Relaxed structures from a DFT study of cyclo[C(CHCH3)CHCH(O)CHCH] adsorbed on Ru(10-11)

They can include metastable forms and reference structures, such as a clean host or a free molecule. Learned potentials proposed many of the starting structures, and made any amorphous part.

A slab (C7H8ORu56), relaxed in rev-vdW-DF2 with the first 28 atoms held:
72
Lattice="9.7555 0 0 -4.8777 9.4871 0 0 0 22.5" pbc="T T F"
Ru 3.493 0 6
Ru 8.371 1.355 6
Ru 3.493 2.711 6
Ru -1.385 4.066 6
Ru 3.493 5.421 6
Ru -1.385 6.777 6
Ru 3.493 8.132 6
Ru 0.866 0 6.343
Ru 5.743 1.355 6.343
Ru 0.866 2.711 6.343
Ru 5.744 4.066 6.343
Ru 0.866 5.421 6.343
Ru 5.744 6.777 6.343
Ru 0.866 8.132 6.343
Ru 7.241 0 8.058
Ru 2.363 1.355 8.058
Ru 7.241 2.711 8.058
Ru 2.363 4.066 8.058
Ru -2.515 5.421 8.058
Ru 2.363 6.777 8.058
Ru -2.515 8.132 8.058
Ru 4.614 0 8.401
Ru -0.264 1.355 8.401
Ru 4.614 2.711 8.401
Ru -0.264 4.066 8.401
Ru 4.614 5.421 8.401
Ru -0.264 6.777 8.401
Ru 4.614 8.132 8.401
Ru 1.212 0.005 10.147
Ru 6.091 1.363 10.146
Ru 6.112 4.076 10.149
Ru 1.226 8.143 10.139
Ru 1.238 2.713 10.152
Ru 1.224 5.433 10.163
Ru 6.101 6.777 10.161
Ru 8.342 0 10.492
Ru 3.466 1.359 10.491
Ru -1.391 2.735 10.496
Ru 3.468 4.063 10.457
Ru -1.367 5.431 10.493
Ru 3.458 6.787 10.479
Ru -1.401 8.127 10.5
Ru 5.009 0.029 12.136
Ru 0.135 1.345 12.137
Ru 5.043 2.71 12.115
Ru 4.982 5.426 12.106
Ru 5.017 8.132 12.133
Ru 0.099 4.055 12.161
Ru 0.093 6.831 12.183
Ru 7.228 1.362 12.414
Ru 2.398 2.679 12.45
Ru 2.378 8.187 12.423
Ru -2.537 9.484 12.418
Ru 7.219 4.023 12.489
Ru -2.553 6.835 12.496
Ru 2.394 5.417 12.561
O -2.161 5.423 13.976
C 0.081 4.336 14.283
C -0.072 6.725 14.327
H 2.471 3.054 14.437
C 2.668 4.176 14.383
C 1.434 4.914 14.467
C 1.336 6.356 14.475
C -0.881 5.469 14.646
H -0.094 3.376 14.786
H 4.798 4.081 14.782
H -0.408 7.664 14.779
H 2.086 7.021 14.915
C 3.887 4.531 15.209
H 4.043 5.619 15.257
H -1.139 5.434 15.728
H 3.774 4.153 16.242

A slab (C7H8ORu56), relaxed in rev-vdW-DF2 with the first 28 atoms held:
72
Lattice="9.7555 0 0 -4.8777 9.4871 0 0 0 22.5" pbc="T T F"
Ru 3.493 0 6
Ru 8.371 1.355 6
Ru 3.493 2.711 6
Ru -1.385 4.066 6
Ru 3.493 5.421 6
Ru -1.385 6.777 6
Ru 3.493 8.132 6
Ru 0.866 0 6.343
Ru 5.743 1.355 6.343
Ru 0.866 2.711 6.343
Ru 5.744 4.066 6.343
Ru 0.866 5.421 6.343
Ru 5.744 6.777 6.343
Ru 0.866 8.132 6.343
Ru 7.241 0 8.058
Ru 2.363 1.355 8.058
Ru 7.241 2.711 8.058
Ru 2.363 4.066 8.058
Ru -2.515 5.421 8.058
Ru 2.363 6.777 8.058
Ru -2.515 8.132 8.058
Ru 4.614 0 8.401
Ru -0.264 1.355 8.401
Ru 4.614 2.711 8.401
Ru -0.264 4.066 8.401
Ru 4.614 5.421 8.401
Ru -0.264 6.777 8.401
Ru 4.614 8.132 8.401
Ru 1.222 0.007 10.144
Ru 6.108 1.363 10.146
Ru 1.216 2.726 10.11
Ru 1.215 5.418 10.131
Ru 6.089 4.085 10.174
Ru 6.091 6.778 10.152
Ru 1.216 8.137 10.154
Ru 3.507 1.349 10.478
Ru 8.352 2.719 10.481
Ru 3.471 4.058 10.506
Ru -1.416 5.436 10.484
Ru 3.468 6.769 10.51
Ru -1.398 8.157 10.509
Ru 3.473 9.483 10.47
Ru 0.128 1.361 12.118
Ru 0.148 4.077 12.13
Ru 0.163 6.755 12.146
Ru 5.016 8.149 12.138
Ru 5.027 0.018 12.224
Ru 5.026 2.742 12.165
Ru 5.001 5.423 12.214
Ru 7.315 1.355 12.421
Ru 7.29 4.116 12.438
Ru -2.522 6.789 12.42
Ru 2.377 8.125 12.408
Ru -2.556 9.47 12.433
Ru 2.321 2.697 12.49
Ru 2.34 5.437 12.526
O 3.842 5.152 13.954
C 4.498 1.604 14.232
C 3.023 1.681 14.316
C 5.028 2.961 14.294
C 5.232 0.361 14.37
H 7.323 1.166 14.496
C 2.642 3.06 14.553
H 2.456 0.836 14.745
C 3.898 3.909 14.706
H 6.005 3.131 14.763
H -0.25 9.031 14.789
C 6.617 0.425 14.975
H 2.245 8.932 14.962
H 1.749 3.321 15.124
H 4.033 4.236 15.758
H 6.58 0.774 16.027

A slab (C7H8ORu56), relaxed in rev-vdW-DF2 with the first 28 atoms held:
72
Lattice="9.7555 0 0 -4.8777 9.4871 0 0 0 22.5" pbc="T T F"
Ru 3.493 0 6
Ru 8.371 1.355 6
Ru 3.493 2.711 6
Ru -1.385 4.066 6
Ru 3.493 5.421 6
Ru -1.385 6.777 6
Ru 3.493 8.132 6
Ru 0.866 0 6.343
Ru 5.743 1.355 6.343
Ru 0.866 2.711 6.343
Ru 5.744 4.066 6.343
Ru 0.866 5.421 6.343
Ru 5.744 6.777 6.343
Ru 0.866 8.132 6.343
Ru 7.241 0 8.058
Ru 2.363 1.355 8.058
Ru 7.241 2.711 8.058
Ru 2.363 4.066 8.058
Ru -2.515 5.421 8.058
Ru 2.363 6.777 8.058
Ru -2.515 8.132 8.058
Ru 4.614 0 8.401
Ru -0.264 1.355 8.401
Ru 4.614 2.711 8.401
Ru -0.264 4.066 8.401
Ru 4.614 5.421 8.401
Ru -0.264 6.777 8.401
Ru 4.614 8.132 8.401
Ru 6.109 1.361 10.147
Ru 1.227 5.432 10.135
Ru 6.09 6.779 10.147
Ru 1.218 8.142 10.146
Ru 1.226 -0.001 10.153
Ru 1.228 2.716 10.157
Ru 6.111 4.069 10.161
Ru 8.365 0.013 10.489
Ru 3.456 1.339 10.48
Ru -1.369 2.709 10.494
Ru 3.465 4.07 10.469
Ru -1.397 5.407 10.502
Ru 3.473 6.773 10.483
Ru -1.412 8.133 10.496
Ru 5.026 0.003 12.134
Ru 4.984 2.716 12.112
Ru 5.009 5.412 12.135
Ru 0.126 6.801 12.144
Ru 5.016 8.111 12.134
Ru 0.09 1.311 12.159
Ru 0.12 4.082 12.181
Ru 2.365 5.478 12.41
Ru -2.541 6.76 12.417
Ru 2.344 8.137 12.415
Ru 7.203 1.318 12.485
Ru 2.407 2.769 12.466
Ru 7.231 4.137 12.512
Ru -2.455 9.474 12.527
O 7.644 2.729 13.968
C -0.153 1.278 14.291
C 0.25 3.632 14.288
C 1.283 1.464 14.439
C 1.559 2.906 14.426
C -0.829 2.595 14.635
C 2.212 0.381 14.668
H 9.164 0.359 14.694
H 0.177 4.577 14.842
H 4.045 1.529 14.963
H -3.168 8.957 15.024
H 2.36 3.312 15.057
H -0.675 9.281 15.286
C 3.523 0.653 15.377
H -1.085 2.65 15.716
H 3.349 0.832 16.456

A slab (C7H8ORu56), relaxed in rev-vdW-DF2 with the first 28 atoms held:
72
Lattice="9.7555 0 0 -4.8777 9.4871 0 0 0 22.5" pbc="T T F"
Ru 3.493 0 6
Ru 8.371 1.355 6
Ru 3.493 2.711 6
Ru -1.385 4.066 6
Ru 3.493 5.421 6
Ru -1.385 6.777 6
Ru 3.493 8.132 6
Ru 0.866 0 6.343
Ru 5.743 1.355 6.343
Ru 0.866 2.711 6.343
Ru 5.744 4.066 6.343
Ru 0.866 5.421 6.343
Ru 5.744 6.777 6.343
Ru 0.866 8.132 6.343
Ru 7.241 0 8.058
Ru 2.363 1.355 8.058
Ru 7.241 2.711 8.058
Ru 2.363 4.066 8.058
Ru -2.515 5.421 8.058
Ru 2.363 6.777 8.058
Ru -2.515 8.132 8.058
Ru 4.614 0 8.401
Ru -0.264 1.355 8.401
Ru 4.614 2.711 8.401
Ru -0.264 4.066 8.401
Ru 4.614 5.421 8.401
Ru -0.264 6.777 8.401
Ru 4.614 8.132 8.401
Ru 1.221 2.721 10.149
Ru 6.11 4.073 10.146
Ru 1.218 5.434 10.123
Ru 1.213 8.124 10.129
Ru 1.211 0.001 10.151
Ru 6.094 1.356 10.151
Ru 6.098 6.8 10.161
Ru 3.47 1.369 10.495
Ru 8.353 2.709 10.479
Ru 3.499 4.066 10.472
Ru -1.404 5.424 10.494
Ru 3.469 6.77 10.501
Ru -1.417 8.141 10.486
Ru 3.469 9.485 10.502
Ru 0.14 1.374 12.138
Ru 0.135 4.074 12.134
Ru 0.162 6.782 12.135
Ru 0.159 9.463 12.141
Ru 5.028 2.731 12.173
Ru 5.027 5.471 12.156
Ru 4.993 8.149 12.193
Ru 2.359 0.014 12.419
Ru 7.251 1.333 12.403
Ru 2.335 2.693 12.43
Ru 7.285 4.048 12.446
Ru -2.473 6.833 12.44
Ru 2.34 5.393 12.532
Ru 2.335 8.149 12.526
O 3.841 7.945 13.952
C 5.564 3.292 14.19
C 4.665 4.453 14.18
H 6.634 3.678 14.346
C 5.118 5.83 14.266
C 3.192 4.439 14.354
C 2.744 5.797 14.582
H 6.109 6.03 14.7
C 3.957 6.713 14.707
H 2.679 3.567 14.787
H 6.069 1.38 15.104
H 4.341 1.754 15.13
C 5.343 2.197 15.23
H 1.851 6.018 15.17
H 4.096 7.043 15.758
H 5.451 2.606 16.252

A slab (C7H8ORu56), relaxed in rev-vdW-DF2 with the first 28 atoms held:
72
Lattice="9.7555 0 0 -4.8777 9.4871 0 0 0 22.5" pbc="T T F"
Ru 3.493 0 6
Ru 8.371 1.355 6
Ru 3.493 2.711 6
Ru -1.385 4.066 6
Ru 3.493 5.421 6
Ru -1.385 6.777 6
Ru 3.493 8.132 6
Ru 0.866 0 6.343
Ru 5.743 1.355 6.343
Ru 0.866 2.711 6.343
Ru 5.744 4.066 6.343
Ru 0.866 5.421 6.343
Ru 5.744 6.777 6.343
Ru 0.866 8.132 6.343
Ru 7.241 0 8.058
Ru 2.363 1.355 8.058
Ru 7.241 2.711 8.058
Ru 2.363 4.066 8.058
Ru -2.515 5.421 8.058
Ru 2.363 6.777 8.058
Ru -2.515 8.132 8.058
Ru 4.614 0 8.401
Ru -0.264 1.355 8.401
Ru 4.614 2.711 8.401
Ru -0.264 4.066 8.401
Ru 4.614 5.421 8.401
Ru -0.264 6.777 8.401
Ru 4.614 8.132 8.401
Ru 6.109 1.362 10.14
Ru 1.211 2.715 10.142
Ru 6.092 4.08 10.143
Ru 1.242 0.006 10.15
Ru 1.227 5.429 10.152
Ru 6.112 6.787 10.154
Ru 1.209 8.139 10.153
Ru 8.343 0.004 10.469
Ru 3.499 1.34 10.507
Ru 8.343 2.718 10.48
Ru 3.472 4.072 10.489
Ru -1.403 5.446 10.499
Ru 3.465 6.789 10.48
Ru -1.367 8.128 10.506
Ru 0.146 1.364 12.111
Ru 5.009 2.741 12.146
Ru 0.129 4.041 12.123
Ru 5.01 5.429 12.139
Ru 5.007 8.141 12.116
Ru 4.988 0.002 12.204
Ru 0.161 6.727 12.228
Ru 7.252 1.406 12.419
Ru 2.343 2.71 12.41
Ru 7.208 4.086 12.411
Ru 2.386 5.36 12.436
Ru 2.337 0.087 12.492
Ru -2.559 6.742 12.499
Ru 2.456 8.182 12.495
O -2.324 8.221 14.009
C -0.497 6.675 14.342
C 0.937 6.784 14.31
C 0.066 9.014 14.321
C 1.308 8.208 14.423
H 7.18 1.366 14.529
H -0.989 5.779 14.728
H 1.607 5.99 14.679
C -1.064 8.039 14.684
C 2.628 8.666 14.659
H 4.931 0.472 14.878
H 8.833 0.852 15.036
H 3.345 7.923 15.028
C 7.769 0.591 15.102
H -1.306 8.112 15.767
H 7.432 0.755 16.144
